Relaxed structures from a DFT study of interstitial C at the (111) twin boundary in MnP-type NiSi

They can include metastable forms and reference structures, such as a clean host or a free molecule. Learned potentials proposed many of the starting structures, and made any amorphous part.

A periodic cell (CNi120Si120), relaxed in r2SCAN with the first 42 atoms held:
241
Lattice="10.3848 6.2326 0 -7.9396 6.2326 0 0 0 25.4229" pbc="T T T"
Ni 0.103 1.314 0
Ni -0.793 5.013 0
Ni 5.316 5.013 0
Ni -1.729 7.547 0
Ni 4.38 7.547 0
Ni 3.484 11.246 0
Si -4.029 7.242 1.133
Si 2.079 7.241 1.133
Si 8.188 7.241 1.133
Ni 2.18 2.553 1.3
Si -0.035 3.245 1.3
Si -2.482 4.264 1.333
Si 3.626 4.264 1.333
Ni 0.349 8.785 1.3
Ni 6.457 8.785 1.3
Si -1.867 9.478 1.3
Si 4.241 9.478 1.3
Si 1.794 10.497 1.333
Ni -4.705 5.041 1.553
Ni 1.403 5.041 1.553
Ni 7.512 5.041 1.553
Si -6.441 6.582 1.653
Si -0.333 6.581 1.653
Si 5.776 6.581 1.653
Si -6.441 6.582 23.769
Si -0.333 6.581 23.769
Si 5.776 6.581 23.769
Ni -4.705 5.041 23.87
Ni 1.403 5.041 23.87
Ni 7.512 5.041 23.87
Ni 2.18 2.553 24.123
Si -0.035 3.245 24.123
Si -2.482 4.264 24.09
Si 3.626 4.264 24.09
Ni 0.349 8.785 24.123
Ni 6.457 8.785 24.123
Si -1.867 9.478 24.123
Si 4.241 9.478 24.123
Si 1.794 10.497 24.09
Si -4.029 7.242 24.29
Si 2.079 7.241 24.29
Si 8.188 7.241 24.29
Ni -2.557 6.245 2.482
Ni 3.551 6.246 2.484
Ni 9.661 6.248 2.48
Ni -1.701 2.526 2.752
Ni -3.533 8.76 2.753
Ni 2.577 8.759 2.754
Si 2.133 2.177 3.5
Si 0.298 8.404 3.495
Si 6.407 8.408 3.497
Ni 0.42 3.694 3.665
Ni -1.412 9.927 3.659
Ni 4.698 9.927 3.667
Si -4.294 5.48 3.805
Si 1.813 5.478 3.803
Si 7.919 5.482 3.798
Si -1.832 4.493 3.883
Si 4.277 4.497 3.885
Si 2.448 10.732 3.878
Ni -6.525 6.242 3.995
Ni -0.421 6.237 3.991
Ni 5.688 6.243 3.995
Si -0.309 1.534 4.239
Si -2.142 7.766 4.238
Si 3.967 7.767 4.247
Ni -4.398 7.478 4.986
Ni 1.71 7.476 4.977
Ni 7.817 7.479 4.979
Ni -3.551 3.736 5.235
Ni 2.556 3.741 5.238
Ni 0.723 9.971 5.218
Si 0.292 3.425 5.946
Si -1.539 9.669 5.939
Si 4.577 9.67 5.952
Ni -1.413 4.955 6.164
Ni 4.696 4.967 6.165
Ni 2.867 11.2 6.158
Si -6.124 6.732 6.308
Si -0.015 6.716 6.293
Si 6.087 6.737 6.302
Si -3.667 5.728 6.384
Si 2.446 5.732 6.387
Si 8.545 5.727 6.365
Ni -0.442 1.26 6.52
Ni -2.271 7.494 6.521
Ni 3.832 7.502 6.537
Si -2.152 2.785 6.749
Si 3.963 2.795 6.741
Si 2.128 9.033 6.715
Ni -0.132 8.712 7.43
Ni 1.7 2.49 7.457
Ni 5.974 8.72 7.464
Ni -5.392 4.983 7.715
Ni 0.726 4.965 7.699
Ni 6.816 4.985 7.693
Si -1.531 4.678 8.447
Si 2.73 10.915 8.441
Si 4.569 4.692 8.453
Ni -3.249 6.21 8.686
Ni 2.845 6.213 8.707
Ni 8.949 6.216 8.659
Si -0.019 1.725 8.803
Si -1.843 7.961 8.801
Si 4.259 7.967 8.823
Si -5.487 6.987 8.877
Si 0.603 6.962 8.852
Si 6.721 6.98 8.895
Ni -2.275 2.53 9.04
Ni 3.854 2.532 9.018
Ni 2.006 8.739 8.984
Si -3.99 4.047 9.199
Si 2.134 4.045 9.204
Si 0.289 10.267 9.151
Ni -0.14 3.688 9.941
Ni 5.966 3.697 9.938
Ni 4.101 9.938 9.97
Ni -7.232 6.216 10.191
Ni -1.12 6.202 10.195
Ni 4.987 6.214 10.211
Si -3.305 5.893 11.037
Si 8.808 5.909 10.952
Si 2.766 5.881 11.065
Ni -5.059 7.449 11.117
Ni 1.001 7.375 11.087
Ni 7.111 7.428 11.178
Si 2.423 9.092 11.321
Ni 0.212 9.896 11.35
Si 0.649 1.953 11.378
Si -1.8 2.974 11.407
Si 4.304 3 11.406
Ni -4.011 3.672 11.401
Ni 2.081 3.675 11.412
Si -1.203 8.178 11.368
Si 4.904 8.198 11.375
Si -5.675 5.277 11.491
Si 0.34 5.204 11.575
Si 6.438 5.21 11.578
Ni 2.212 11.07 12.37
Ni -1.042 1.181 12.685
Ni -1.937 4.903 12.708
Ni 4.17 4.93 12.705
Ni -2.886 7.451 12.708
Ni 3.241 7.466 12.745
Si 0.38 5.197 13.844
Si 6.5 5.215 13.84
Si -5.586 5.304 13.756
Si -1.75 2.96 14.006
Si 4.326 3.001 14.017
Ni -3.962 3.676 14.023
Ni 2.102 3.653 14.02
Si -1.194 8.158 14.049
Si 4.991 8.174 14.05
Si 2.414 9.201 14.016
Ni 0.208 9.879 13.974
Si 0.673 1.898 14.06
C 3.057 10.98 14.116
Si 9.126 5.779 14.315
Ni -5.027 7.425 14.318
Ni 1.047 7.397 14.299
Ni 7.23 7.374 14.3
Si -3.249 5.895 14.407
Si 2.792 5.86 14.379
Ni -1.058 6.199 15.24
Ni 5.044 6.208 15.205
Ni -7.091 6.201 15.4
Ni -0.098 3.668 15.471
Ni 5.996 3.69 15.472
Ni 4.173 9.931 15.47
Si -3.962 4.038 16.23
Si 2.173 4.046 16.224
Si 0.344 10.264 16.181
Ni -2.231 2.53 16.379
Ni 3.903 2.543 16.407
Ni 2.061 8.74 16.448
Si 6.762 6.977 16.54
Si 0.029 1.725 16.648
Si -5.404 7.022 16.616
Si 0.661 6.972 16.562
Si -1.797 7.963 16.617
Si 4.313 7.968 16.596
Ni -3.195 6.212 16.741
Ni 2.894 6.214 16.722
Ni 8.98 6.208 16.7
Si -1.489 4.667 16.967
Si 4.615 4.694 16.971
Si 2.746 10.89 17.061
Ni -5.363 4.995 17.708
Ni 0.759 4.968 17.719
Ni 6.875 4.972 17.697
Ni 1.741 2.511 17.998
Ni -0.095 8.72 17.967
Ni 6.027 8.711 17.979
Si -2.112 2.792 18.675
Si 4.001 2.801 18.696
Si 2.158 9.015 18.718
Ni -0.409 1.268 18.913
Ni -2.235 7.498 18.901
Ni 3.869 7.495 18.888
Si -3.642 5.733 19.04
Si 2.479 5.728 19.038
Si 8.594 5.726 19.023
Si -6.099 6.739 19.138
Si 0.017 6.725 19.116
Si 6.132 6.718 19.11
Ni -1.388 4.965 19.25
Ni 4.735 4.968 19.258
Ni 2.906 11.192 19.306
Si 0.316 3.441 19.489
Si -1.5 9.668 19.473
Si 4.616 9.663 19.47
Ni -3.518 3.736 20.192
Ni 2.581 3.74 20.195
Ni 0.748 9.974 20.199
Ni 7.843 7.475 20.436
Ni -4.37 7.48 20.451
Ni 1.734 7.471 20.451
Si -0.289 1.537 21.192
Si -2.119 7.773 21.186
Si 3.987 7.768 21.179
Ni -6.507 6.24 21.439
Ni -0.402 6.241 21.425
Ni 5.708 6.242 21.423
Si -1.81 4.5 21.542
Si 4.296 4.5 21.542
Si -4.276 5.475 21.619
Si 1.831 5.474 21.621
Si 7.938 5.481 21.619
Si 2.459 10.731 21.562
Ni 0.437 3.695 21.77
Ni -1.395 9.93 21.76
Ni 4.712 9.927 21.756
Si 2.148 2.173 21.927
Si 0.315 8.407 21.925
Si 6.424 8.406 21.921
Ni -1.693 2.527 22.669
Ni -3.522 8.76 22.669
Ni 2.588 8.755 22.672
Ni -2.549 6.248 22.941
Ni 3.56 6.248 22.942
Ni 9.666 6.251 22.944

A periodic cell (CNi120Si120), relaxed in r2SCAN with the first 42 atoms held:
241
Lattice="10.3848 6.2326 0 -7.9396 6.2326 0 0 0 25.4229" pbc="T T T"
Ni 0.103 1.314 0
Ni -0.793 5.013 0
Ni 5.316 5.013 0
Ni -1.729 7.547 0
Ni 4.38 7.547 0
Ni 3.484 11.246 0
Si -4.029 7.242 1.133
Si 2.079 7.241 1.133
Si 8.188 7.241 1.133
Ni 2.18 2.553 1.3
Si -0.035 3.245 1.3
Si -2.482 4.264 1.333
Si 3.626 4.264 1.333
Ni 0.349 8.785 1.3
Ni 6.457 8.785 1.3
Si -1.867 9.478 1.3
Si 4.241 9.478 1.3
Si 1.794 10.497 1.333
Ni -4.705 5.041 1.553
Ni 1.403 5.041 1.553
Ni 7.512 5.041 1.553
Si -6.441 6.582 1.653
Si -0.333 6.581 1.653
Si 5.776 6.581 1.653
Si -6.441 6.582 23.769
Si -0.333 6.581 23.769
Si 5.776 6.581 23.769
Ni -4.705 5.041 23.87
Ni 1.403 5.041 23.87
Ni 7.512 5.041 23.87
Ni 2.18 2.553 24.123
Si -0.035 3.245 24.123
Si -2.482 4.264 24.09
Si 3.626 4.264 24.09
Ni 0.349 8.785 24.123
Ni 6.457 8.785 24.123
Si -1.867 9.478 24.123
Si 4.241 9.478 24.123
Si 1.794 10.497 24.09
Si -4.029 7.242 24.29
Si 2.079 7.241 24.29
Si 8.188 7.241 24.29
Ni -2.552 6.245 2.486
Ni 9.668 6.25 2.473
Ni 3.56 6.25 2.477
Ni -1.696 2.53 2.749
Ni -3.523 8.759 2.755
Ni 2.585 8.756 2.754
Si 2.147 2.175 3.495
Si 0.312 8.398 3.497
Si 6.42 8.414 3.501
Ni 0.435 3.699 3.648
Ni -1.395 9.927 3.661
Ni 4.707 9.927 3.673
Si -4.28 5.472 3.808
Si 1.831 5.478 3.803
Si 7.935 5.479 3.797
Si -1.818 4.495 3.896
Si 4.298 4.503 3.876
Si 2.46 10.733 3.863
Ni -6.511 6.242 3.987
Ni -0.405 6.236 4.003
Ni 5.705 6.245 3.992
Si -0.292 1.542 4.217
Si -2.12 7.771 4.242
Si 3.98 7.763 4.245
Ni -4.37 7.478 4.968
Ni 1.726 7.468 4.984
Ni 7.839 7.482 4.973
Ni 2.585 3.743 5.216
Ni 0.754 9.96 5.215
Ni -3.53 3.738 5.251
Si 0.314 3.447 5.925
Si -1.498 9.668 5.948
Si 4.604 9.656 5.959
Ni 2.898 11.185 6.13
Ni -1.394 4.958 6.195
Ni 4.734 4.973 6.16
Si 8.575 5.721 6.346
Si -6.096 6.729 6.282
Si 0.009 6.718 6.317
Si 6.12 6.741 6.303
Si -3.64 5.737 6.39
Si 2.47 5.719 6.394
Ni -0.416 1.267 6.483
Ni -2.238 7.499 6.53
Ni 3.861 7.486 6.533
Si 4.005 2.809 6.718
Si 2.154 9.012 6.732
Si -2.123 2.781 6.754
Ni 1.752 2.526 7.391
Ni -0.096 8.71 7.457
Ni 6.002 8.72 7.479
Ni -5.35 4.977 7.709
Ni 0.741 4.968 7.723
Ni 6.851 4.988 7.698
Si 4.605 4.704 8.449
Si 2.755 10.877 8.391
Si -1.503 4.658 8.491
Ni 8.97 6.217 8.616
Si 0.022 1.765 8.721
Ni -3.204 6.205 8.703
Ni 2.87 6.207 8.714
Si -5.386 7.038 8.767
Si -1.799 7.953 8.823
Si 4.275 7.96 8.82
Si 0.644 6.966 8.903
Si 6.74 6.977 8.892
Ni -2.23 2.506 9.044
Ni 3.912 2.554 9.009
Ni 2.032 8.759 9.033
Si -3.959 4.04 9.242
Si 2.153 4.028 9.204
Si 0.331 10.281 9.175
Ni 6 3.701 9.947
Ni -7.077 6.234 9.898
Ni -0.139 3.639 10.009
Ni 4.152 9.933 9.957
Ni -1.095 6.198 10.234
Ni 5.009 6.209 10.22
Si 8.782 5.864 10.912
Si -3.345 5.863 11.052
Si 2.78 5.859 11.06
Ni -5.005 7.421 11.087
Ni 1.051 7.414 11.156
Ni 7.13 7.408 11.169
Si 0.718 1.873 11.384
Si -1.852 2.981 11.437
Si 4.329 2.99 11.405
Ni 2.091 3.649 11.41
Si -1.165 8.195 11.379
Si 4.902 8.195 11.369
Si 2.485 9.23 11.447
Ni 0.279 9.92 11.395
Ni -4.066 3.697 11.459
Si 0.376 5.213 11.593
Si 6.437 5.194 11.607
Si -5.964 5.279 11.584
C 0.031 0.048 11.651
Ni -1.957 4.916 12.709
Ni 4.169 4.909 12.724
Ni -2.861 7.447 12.705
Ni 3.229 7.431 12.719
Ni -1.053 1.22 12.79
Ni 2.296 11.101 12.961
Si -5.718 5.214 13.855
Si 0.354 5.203 13.859
Si 6.474 5.228 13.863
Si -1.794 3.009 14.041
Si 4.312 2.973 14.012
Ni -4.012 3.668 14.043
Ni 2.103 3.675 14.033
Si 4.925 8.191 14.043
Ni 0.251 9.906 14.042
Si 0.644 1.981 14.132
Si -1.183 8.186 14.053
Si 2.464 9.128 14.085
Ni -5.083 7.418 14.251
Ni 1.022 7.389 14.312
Ni 7.146 7.426 14.284
Si -3.335 5.884 14.365
Si 2.776 5.871 14.382
Si 8.841 5.882 14.503
Ni -1.118 6.209 15.217
Ni 4.998 6.213 15.214
Ni -7.211 6.197 15.251
Ni -0.133 3.707 15.51
Ni 5.974 3.697 15.475
Ni 4.138 9.927 15.48
Si -3.973 4.052 16.236
Si 2.141 4.052 16.236
Si 0.299 10.26 16.26
Ni -2.263 2.535 16.399
Ni 3.85 2.53 16.386
Ni 2.02 8.743 16.423
Si -5.478 6.986 16.533
Si 6.733 6.978 16.542
Si -0.011 1.724 16.637
Si 0.615 6.965 16.555
Si -1.84 7.963 16.615
Si 4.275 7.957 16.61
Ni -3.252 6.218 16.721
Ni 2.856 6.215 16.73
Ni 8.962 6.21 16.781
Si -1.532 4.696 16.986
Si 4.582 4.69 16.967
Si 2.743 10.905 16.983
Ni -5.385 4.985 17.711
Ni 0.728 4.972 17.728
Ni 6.829 4.978 17.73
Ni 1.711 2.488 17.975
Ni -0.127 8.71 17.985
Ni 5.984 8.721 17.967
Si -2.141 2.79 18.684
Si 3.969 2.792 18.674
Si 2.136 9.026 18.7
Ni -0.434 1.259 18.91
Ni -2.265 7.494 18.898
Ni 3.841 7.496 18.895
Si -3.659 5.729 19.034
Si 2.45 5.73 19.042
Si 8.551 5.725 19.064
Si -6.118 6.729 19.118
Si -0.01 6.72 19.127
Si 6.094 6.732 19.122
Ni -1.405 4.959 19.267
Ni 4.702 4.963 19.255
Ni 2.873 11.197 19.264
Si 0.302 3.427 19.484
Si -1.532 9.665 19.482
Si 4.581 9.668 19.474
Ni -3.547 3.739 20.189
Ni 2.566 3.739 20.188
Ni 0.73 9.967 20.203
Ni -4.392 7.478 20.437
Ni 1.714 7.476 20.446
Ni 7.821 7.479 20.446
Si -0.305 1.535 21.189
Si -2.138 7.766 21.183
Si 3.971 7.767 21.182
Ni -6.522 6.241 21.427
Ni -0.416 6.238 21.43
Ni 5.691 6.242 21.428
Si -1.828 4.495 21.543
Si 4.282 4.497 21.539
Si 2.452 10.732 21.544
Si -4.291 5.481 21.618
Si 1.818 5.477 21.621
Si 7.923 5.48 21.625
Ni 0.425 3.694 21.764
Ni -1.408 9.925 21.764
Ni 4.701 9.927 21.759
Si 2.137 2.175 21.923
Si 0.3 8.402 21.929
Si 6.41 8.409 21.925
Ni -1.699 2.526 22.672
Ni -3.531 8.759 22.669
Ni 2.578 8.759 22.669
Ni -2.555 6.246 22.942
Ni 3.554 6.246 22.942
Ni 9.663 6.247 22.944

A periodic cell (CNi120Si120), relaxed in r2SCAN with the first 42 atoms held:
241
Lattice="10.3848 6.2326 0 -7.9396 6.2326 0 0 0 25.4229" pbc="T T T"
Ni 0.103 1.314 0
Ni -0.793 5.013 0
Ni 5.316 5.013 0
Ni -1.729 7.547 0
Ni 4.38 7.547 0
Ni 3.484 11.246 0
Si -4.029 7.242 1.133
Si 2.079 7.241 1.133
Si 8.188 7.241 1.133
Ni 2.18 2.553 1.3
Si -0.035 3.245 1.3
Si -2.482 4.264 1.333
Si 3.626 4.264 1.333
Ni 0.349 8.785 1.3
Ni 6.457 8.785 1.3
Si -1.867 9.478 1.3
Si 4.241 9.478 1.3
Si 1.794 10.497 1.333
Ni -4.705 5.041 1.553
Ni 1.403 5.041 1.553
Ni 7.512 5.041 1.553
Si -6.441 6.582 1.653
Si -0.333 6.581 1.653
Si 5.776 6.581 1.653
Si -6.441 6.582 23.769
Si -0.333 6.581 23.769
Si 5.776 6.581 23.769
Ni -4.705 5.041 23.87
Ni 1.403 5.041 23.87
Ni 7.512 5.041 23.87
Ni 2.18 2.553 24.123
Si -0.035 3.245 24.123
Si -2.482 4.264 24.09
Si 3.626 4.264 24.09
Ni 0.349 8.785 24.123
Ni 6.457 8.785 24.123
Si -1.867 9.478 24.123
Si 4.241 9.478 24.123
Si 1.794 10.497 24.09
Si -4.029 7.242 24.29
Si 2.079 7.241 24.29
Si 8.188 7.241 24.29
Ni -2.552 6.248 2.481
Ni 3.556 6.247 2.48
Ni 9.663 6.248 2.484
Ni -1.697 2.527 2.755
Ni -3.526 8.759 2.755
Ni 2.581 8.758 2.754
Si 2.138 2.177 3.498
Si 0.308 8.409 3.5
Si 6.417 8.406 3.502
Ni 0.427 3.696 3.664
Ni -1.403 9.929 3.668
Ni 4.706 9.926 3.663
Si -4.288 5.479 3.802
Si 1.82 5.482 3.805
Si 7.929 5.481 3.808
Si -1.824 4.499 3.885
Si 4.284 4.499 3.881
Si 2.454 10.73 3.881
Ni -6.522 6.242 3.994
Ni -0.412 6.243 3.999
Ni 5.697 6.241 3.999
Si -0.303 1.537 4.244
Si -2.131 7.77 4.243
Si 3.975 7.765 4.24
Ni -4.386 7.479 4.977
Ni 1.719 7.48 4.986
Ni 7.828 7.478 4.989
Ni -3.541 3.74 5.238
Ni 2.566 3.741 5.232
Ni 0.74 9.973 5.235
Si 0.304 3.439 5.946
Si 4.583 9.659 5.943
Si -1.517 9.67 5.952
Ni -1.4 4.967 6.17
Ni 4.712 4.964 6.164
Ni 2.879 11.196 6.163
Si -6.115 6.734 6.293
Si -0.003 6.731 6.311
Si 6.107 6.723 6.31
Si -3.649 5.734 6.383
Si 2.455 5.729 6.386
Si 8.567 5.728 6.395
Ni -0.429 1.265 6.53
Ni -2.26 7.499 6.53
Ni 3.851 7.493 6.527
Si -2.134 2.796 6.747
Si 3.974 2.797 6.729
Si 2.148 9.03 6.746
Ni 1.709 2.497 7.447
Ni -0.107 8.726 7.454
Ni 5.992 8.713 7.451
Ni -5.373 4.973 7.692
Ni 0.735 4.982 7.712
Ni 6.846 4.978 7.722
Si 4.588 4.681 8.449
Si -1.525 4.692 8.453
Si 2.755 10.928 8.453
Ni -3.252 6.229 8.711
Ni 2.872 6.214 8.694
Ni 8.971 6.215 8.713
Si -0.003 1.736 8.821
Si -5.503 6.981 8.815
Si -1.817 7.971 8.805
Si 4.286 7.952 8.814
Si 0.65 6.987 8.88
Si 6.742 6.978 8.895
Ni -2.25 2.531 9.035
Ni 3.863 2.522 8.999
Ni 2.038 8.765 9.035
Si -3.971 4.037 9.175
Si 2.15 4.049 9.2
Si 0.32 10.278 9.211
Ni -0.129 3.711 9.948
Ni 4.156 9.928 9.934
Ni 5.984 3.698 9.95
Ni -7.203 6.215 10.211
Ni -1.076 6.225 10.19
Ni 5.009 6.203 10.217
Si -3.221 5.798 11.003
Si 2.777 5.897 11.04
Ni -4.994 7.444 11.025
Si 8.906 5.862 11.064
Ni 7.164 7.41 11.15
Ni 1.032 7.426 11.154
Si 0.671 1.983 11.365
Si -1.784 2.96 11.407
Si 4.299 3.064 11.361
Ni -4.014 3.668 11.386
Ni 2.082 3.708 11.408
Si -1.212 8.181 11.391
Si 4.936 8.18 11.374
Si 2.483 9.202 11.404
Ni 0.263 9.896 11.418
Si -5.733 5.217 11.57
Si 0.362 5.233 11.579
Si 6.483 5.22 11.58
Ni -0.995 1.197 12.711
Ni -1.899 4.887 12.71
Ni 4.159 4.93 12.712
C -4.882 6.634 12.712
Ni -3.023 7.399 12.711
Ni 3.243 7.449 12.712
Ni 2.45 11.148 12.71
Si 0.362 5.233 13.844
Si 6.484 5.219 13.843
Si -5.733 5.218 13.853
Si -1.784 2.96 14.015
Ni -4.014 3.668 14.036
Ni 2.083 3.707 14.015
Si -1.212 8.179 14.032
Si 4.937 8.179 14.048
Si 2.482 9.203 14.019
Ni 0.262 9.895 14.005
Si 0.672 1.982 14.058
Si 4.3 3.064 14.061
Ni 1.032 7.425 14.268
Ni 7.165 7.409 14.274
Si -3.22 5.797 14.42
Si 2.778 5.897 14.383
Si 8.907 5.861 14.358
Ni -4.994 7.445 14.398
Ni -7.203 6.215 15.212
Ni -1.076 6.223 15.234
Ni 5.009 6.203 15.207
Ni -0.128 3.71 15.475
Ni 5.984 3.697 15.473
Ni 4.157 9.927 15.488
Si -3.97 4.036 16.246
Si 2.151 4.049 16.222
Si 0.321 10.278 16.211
Ni -2.249 2.531 16.387
Ni 3.864 2.521 16.423
Ni 2.039 8.765 16.387
Si 0.651 6.987 16.543
Si 6.743 6.978 16.527
Si -0.003 1.734 16.602
Si -5.502 6.98 16.608
Si -1.817 7.969 16.618
Si 4.286 7.951 16.609
Ni -3.252 6.228 16.713
Ni 2.872 6.213 16.73
Ni 8.971 6.214 16.71
Si -1.524 4.691 16.97
Si 4.589 4.68 16.974
Si 2.755 10.927 16.969
Ni -5.372 4.973 17.731
Ni 0.736 4.982 17.712
Ni 6.847 4.978 17.701
Ni 1.709 2.496 17.976
Ni -0.107 8.726 17.969
Ni 5.993 8.712 17.972
Si -2.133 2.796 18.675
Si 3.975 2.797 18.694
Si 2.149 9.029 18.677
Ni -0.429 1.265 18.893
Ni -2.259 7.498 18.893
Ni 3.852 7.492 18.897
Si -3.649 5.734 19.04
Si 2.456 5.73 19.038
Si 8.567 5.728 19.028
Si -6.114 6.733 19.129
Si -0.003 6.731 19.112
Si 6.108 6.723 19.112
Ni -1.4 4.967 19.253
Ni 4.713 4.964 19.259
Ni 2.879 11.196 19.258
Si 0.304 3.438 19.477
Si -1.517 9.669 19.471
Si 4.583 9.659 19.48
Ni -3.541 3.74 20.184
Ni 2.565 3.742 20.191
Ni 0.74 9.973 20.187
Ni -4.387 7.478 20.446
Ni 1.719 7.48 20.437
Ni 7.827 7.477 20.434
Si -0.304 1.537 21.179
Si -2.132 7.77 21.18
Si 3.974 7.766 21.183
Ni -6.522 6.242 21.428
Ni -0.412 6.243 21.423
Ni 5.697 6.241 21.423
Si -1.824 4.499 21.537
Si 4.284 4.499 21.542
Si 2.454 10.729 21.541
Si -4.288 5.479 21.621
Si 1.82 5.482 21.619
Si 7.929 5.48 21.615
Ni 0.427 3.696 21.76
Ni -1.404 9.929 21.756
Ni 4.705 9.926 21.761
Si 2.138 2.177 21.925
Si 0.308 8.409 21.923
Si 6.417 8.406 21.922
Ni -1.698 2.528 22.668
Ni -3.527 8.76 22.668
Ni 2.58 8.758 22.669
Ni -2.552 6.247 22.941
Ni 3.556 6.247 22.943
Ni 9.663 6.247 22.938
